Relaxed structures: Fd-3m Ca2Ta2O7(110) on Fm-3m ZrO2(110)

1 cell of Ca2Ta2O7(110) on 4 of ZrO2(110), with [1-10] along [1-10]; the film is strained by −2.4% and −2.4% in the plane and +1.6% along its normal. The learned potential PET-MAD placed the film on the substrate, for up to three pairs of terminations. DFT then relaxed up to 6 Å on each side of the interface, with the rest of the substrate held and the rest of the film rigid, and the same atoms of each slab alone.

The interface (20 Ca, 158 O, 20 Ta and 44 Zr atoms), relaxed in r2SCAN+rVV10:
242
Lattice="7.1852 0 0 0 10.1614 0 0 0 53.76" pbc="T T F"
O 1.797 1.227 7.46
O 5.389 1.227 7.46
O 1.796 3.863 7.46
O 5.388 3.863 7.46
O 1.797 6.308 7.46
O 5.389 6.308 7.46
O 1.796 8.944 7.46
O 5.388 8.944 7.46
Zr 0.001 5.079 7.724
Zr 3.593 5.079 7.724
Zr 0.001 10.16 7.724
Zr 3.593 10.16 7.724
Zr 1.798 2.539 9.114
Zr 5.391 2.539 9.114
Zr 1.798 7.62 9.114
Zr 5.391 7.62 9.114
O 0.001 1.272 9.297
O 3.593 1.272 9.297
O 0.002 3.796 9.296
O 3.594 3.796 9.296
O 0.001 6.353 9.297
O 3.593 6.353 9.297
O 0.002 8.877 9.296
O 3.594 8.877 9.296
O 1.797 1.271 11.09
O 5.39 1.271 11.09
O 1.797 3.819 11.091
O 5.389 3.819 11.091
O 1.797 6.352 11.09
O 5.39 6.352 11.09
O 1.797 8.9 11.091
O 5.389 8.9 11.091
Zr 0 0 11.164
Zr 3.592 0 11.164
Zr 0 5.081 11.164
Zr 3.592 5.081 11.164
O 0 1.27 12.879
O 3.593 1.27 12.879
Zr 1.796 2.54 12.879
Zr 5.389 2.54 12.879
O 0 3.811 12.879
O 3.593 3.811 12.879
O 0 6.351 12.879
O 3.593 6.351 12.879
Zr 1.796 7.621 12.879
Zr 5.389 7.621 12.879
O 0 8.891 12.879
O 3.593 8.891 12.879
Zr 0 0 14.675
Zr 3.593 0 14.675
O 1.796 1.27 14.675
O 5.389 1.27 14.675
O 1.796 3.811 14.675
O 5.389 3.811 14.675
Zr 0 5.081 14.675
Zr 3.593 5.081 14.675
O 1.796 6.351 14.675
O 5.389 6.351 14.675
O 1.796 8.891 14.675
O 5.389 8.891 14.675
O 0 1.27 16.472
O 3.593 1.27 16.472
Zr 1.796 2.54 16.472
Zr 5.389 2.54 16.472
O 0 3.811 16.472
O 3.593 3.811 16.472
O 0 6.351 16.472
O 3.593 6.351 16.472
Zr 1.796 7.621 16.472
Zr 5.389 7.621 16.472
O 0 8.891 16.472
O 3.593 8.891 16.472
Zr 0 0 18.268
Zr 3.593 0 18.268
O 1.796 1.27 18.268
O 5.389 1.27 18.268
O 1.796 3.811 18.268
O 5.389 3.811 18.268
Zr 0 5.081 18.268
Zr 3.593 5.081 18.268
O 1.796 6.351 18.268
O 5.389 6.351 18.268
O 1.796 8.891 18.268
O 5.389 8.891 18.268
O 0 1.27 20.064
O 3.593 1.27 20.064
Zr 1.796 2.54 20.064
Zr 5.389 2.54 20.064
O 0 3.811 20.064
O 3.593 3.811 20.064
O 0 6.351 20.064
O 3.593 6.351 20.064
Zr 1.796 7.621 20.064
Zr 5.389 7.621 20.064
O 0 8.891 20.064
O 3.593 8.891 20.064
Zr 0.017 0.068 21.823
Zr 3.575 0.068 21.823
O 1.796 3.977 21.832
Zr 0.004 5.06 21.826
Zr 3.589 5.06 21.825
O 5.389 6.492 21.818
O 1.796 9.059 21.824
O 1.796 1.438 21.895
O 5.389 1.43 21.886
O 5.389 3.974 21.875
O 1.796 6.503 21.891
O 5.389 9.038 21.875
Zr 5.389 7.629 23.563
O 0.032 8.782 23.622
O 3.561 8.782 23.623
O 0.002 1.17 23.677
O 3.59 1.17 23.677
O 0.032 3.684 23.726
O 3.56 3.684 23.726
O 3.663 6.229 23.659
O 7.115 6.229 23.659
Zr 1.796 7.603 23.699
Zr 1.796 2.492 23.917
Zr 5.389 2.491 23.912
O 5.389 8.932 25.289
Zr 0.031 10.077 25.32
Zr 3.561 10.077 25.319
Zr 0.027 5.078 25.351
Zr 3.565 5.079 25.351
O 1.796 6.388 25.397
O 1.796 8.935 25.419
O 1.796 1.23 25.542
O 5.389 1.239 25.52
O 5.389 4.015 25.488
O 5.388 6.566 25.491
O 1.796 3.929 25.595
Ta 5.389 7.773 27.042
O 3.84 8.893 27.175
O 6.937 8.893 27.175
Ca 1.796 7.59 27.376
O 3.882 6.042 27.456
O 6.896 6.042 27.456
O 1.796 5.161 28.722
O 5.388 4.28 28.967
O 1.797 1.487 29.148
O 5.388 7.814 29.088
Ta 3.663 5.109 29.173
Ta 7.114 5.109 29.173
Ca 0.053 10.019 29.248
Ca 3.539 10.018 29.248
O 1.796 8.551 29.305
O 5.388 0.896 29.388
O 0.348 3.646 30.365
O 3.244 3.646 30.365
O 3.839 6.242 30.615
O 6.938 6.242 30.615
Ta 1.796 2.36 30.741
Ca 5.388 2.406 30.9
Ta 5.388 7.585 31
Ca 1.796 7.587 31.224
O 0.393 1.183 31.449
O 3.995 8.791 31.409
O 6.782 8.792 31.407
O 3.198 1.183 31.45
O 5.388 3.658 32.827
O 5.388 6.808 32.822
O 5.388 0.624 32.868
O 1.796 3.118 32.854
Ca 0.033 4.89 32.916
Ca 3.559 4.89 32.914
O 1.796 6.223 32.939
O 1.796 9.319 32.858
Ta 0.008 10.119 32.868
Ta 3.583 10.119 32.869
O 0.386 1.18 34.295
O 3.205 1.179 34.297
O 3.979 8.813 34.294
O 6.797 8.813 34.291
Ta 1.796 2.455 34.716
Ca 5.387 2.46 34.717
Ca 1.796 7.535 34.716
Ta 5.388 7.538 34.714
O 0.389 3.735 35.137
O 3.202 3.734 35.139
O 3.982 6.259 35.136
O 6.796 6.26 35.137
O 5.387 1.21 36.585
O 1.794 1.764 36.584
O 5.389 4.26 36.582
Ta 0 4.997 36.584
Ta 3.592 4.998 36.584
O 1.795 5.737 36.587
O 5.391 8.228 36.585
O 1.796 8.784 36.585
Ca 3.593 10.077 36.586
Ca 7.183 10.077 36.583
O 0.387 3.733 38.033
O 3.205 3.732 38.029
O 3.979 6.261 38.033
O 6.797 6.259 38.035
Ta 1.796 2.458 38.453
Ca 5.389 2.455 38.455
Ca 1.795 7.541 38.455
Ta 5.388 7.535 38.454
O 0.389 1.178 38.875
O 3.204 1.18 38.875
O 3.982 8.816 38.875
O 6.795 8.815 38.877
O 5.388 0.656 40.325
O 1.798 3.147 40.323
O 5.388 3.704 40.324
Ca 0.001 4.996 40.325
Ca 3.59 4.996 40.321
O 1.795 6.291 40.323
O 5.386 6.845 40.322
O 1.796 9.341 40.32
Ta 3.593 10.078 40.323
Ta 7.184 10.079 40.322
O 0.404 1.146 41.737
O 3.187 1.146 41.737
O 3.957 8.742 41.746
O 6.818 8.743 41.744
Ta 5.388 7.585 42.124
Ca 1.795 7.663 42.063
Ca 5.388 2.394 42.215
Ta 1.797 2.392 42.371
O 0.345 3.682 42.713
O 3.25 3.679 42.715
O 3.917 6.263 42.68
O 6.86 6.263 42.68
O 5.386 0.99 43.867
O 1.794 1.6 44.035
O 5.392 8.24 43.989
O 1.795 8.62 44.041
Ta 3.671 5.047 44.069
Ta 7.108 5.047 44.068
Ca 0.049 10.149 44.193
Ca 3.538 10.15 44.199
O 5.391 4.173 44.256
O 1.798 5.039 44.595
O 4.031 6.165 45.564
O 6.752 6.169 45.563
Ta 5.39 7.766 45.798
Ca 1.795 7.576 45.878
O 3.895 8.715 46.308
O 6.879 8.719 46.316

The strained slab of Fd-3m Ca2Ta2O7(110) alone (20 Ca, 70 O and 20 Ta atoms), relaxed in r2SCAN+rVV10:
110
Lattice="7.1852 0 0 0 10.1614 0 0 0 33.6" pbc="T T F"
O 3.896 8.728 7.079
O 6.88 8.729 7.078
Ca 1.795 7.586 7.498
Ta 5.388 7.776 7.592
O 4.032 6.177 7.806
O 6.746 6.178 7.807
O 1.796 5.061 8.782
O 5.389 4.195 9.149
Ca 0.026 10.115 9.2
Ca 3.564 10.116 9.195
O 1.796 1.597 9.302
Ta 3.67 5.071 9.304
Ta 7.107 5.071 9.304
O 1.795 8.607 9.344
O 5.388 8.261 9.391
O 5.387 1.013 9.489
O 0.35 3.709 10.678
O 3.242 3.708 10.678
O 3.905 6.298 10.669
O 6.872 6.298 10.669
Ta 1.796 2.405 10.941
Ca 5.388 2.417 11.117
Ta 5.388 7.6 11.287
Ca 1.796 7.667 11.347
O 0.403 1.185 11.625
O 3.187 1.185 11.627
O 3.972 8.778 11.652
O 6.804 8.778 11.65
O 5.388 3.683 13.04
O 5.388 6.794 13.032
O 5.388 0.648 13.052
O 1.796 3.13 13.068
Ca 0.056 4.878 13.073
Ca 3.535 4.879 13.073
O 1.795 6.278 13.061
O 1.796 9.347 13.066
Ta 0.016 10.152 13.064
Ta 3.576 10.152 13.065
O 0.386 1.203 14.501
O 3.204 1.202 14.503
O 3.979 8.837 14.501
O 6.797 8.836 14.497
Ta 1.796 2.478 14.922
Ca 5.387 2.484 14.923
Ca 1.796 7.559 14.922
Ta 5.388 7.562 14.92
O 0.389 3.758 15.343
O 3.202 3.757 15.345
O 3.981 6.282 15.342
O 6.796 6.284 15.343
O 5.387 1.234 16.791
O 1.793 1.787 16.79
O 5.389 4.284 16.788
Ta 0 5.021 16.791
Ta 3.591 5.021 16.79
O 1.795 5.76 16.793
O 5.391 8.252 16.791
O 1.795 8.808 16.791
Ca 3.593 10.1 16.793
Ca 7.182 10.1 16.789
O 0.386 3.756 18.239
O 3.204 3.755 18.235
O 3.978 6.284 18.239
O 6.797 6.283 18.241
Ta 1.795 2.481 18.659
Ca 5.388 2.478 18.66
Ca 1.794 7.564 18.661
Ta 5.388 7.559 18.66
O 0.389 1.202 19.081
O 3.203 1.203 19.081
O 3.981 8.839 19.081
O 6.794 8.838 19.083
O 5.388 0.68 20.531
O 1.798 3.171 20.529
O 5.388 3.727 20.53
Ca 0 5.02 20.531
Ca 3.59 5.02 20.527
O 1.794 6.314 20.529
O 5.386 6.868 20.528
O 1.796 9.364 20.526
Ta 3.592 10.101 20.529
Ta 7.184 10.102 20.528
O 0.404 1.169 21.943
O 3.187 1.169 21.943
O 3.957 8.765 21.952
O 6.817 8.767 21.95
Ta 5.388 7.609 22.33
Ca 1.795 7.686 22.269
Ca 5.388 2.417 22.421
Ta 1.797 2.415 22.577
O 0.344 3.705 22.919
O 3.249 3.702 22.921
O 3.916 6.286 22.886
O 6.86 6.287 22.886
O 5.386 1.013 24.073
O 1.793 1.624 24.241
O 5.392 8.263 24.195
O 1.795 8.643 24.247
Ta 3.671 5.071 24.275
Ta 7.108 5.071 24.274
Ca 0.048 0.011 24.399
Ca 3.538 0.012 24.405
O 5.39 4.196 24.462
O 1.797 5.062 24.801
O 4.031 6.189 25.77
O 6.751 6.192 25.769
Ta 5.39 7.789 26.004
Ca 1.794 7.599 26.084
O 3.895 8.738 26.514
O 6.879 8.742 26.521
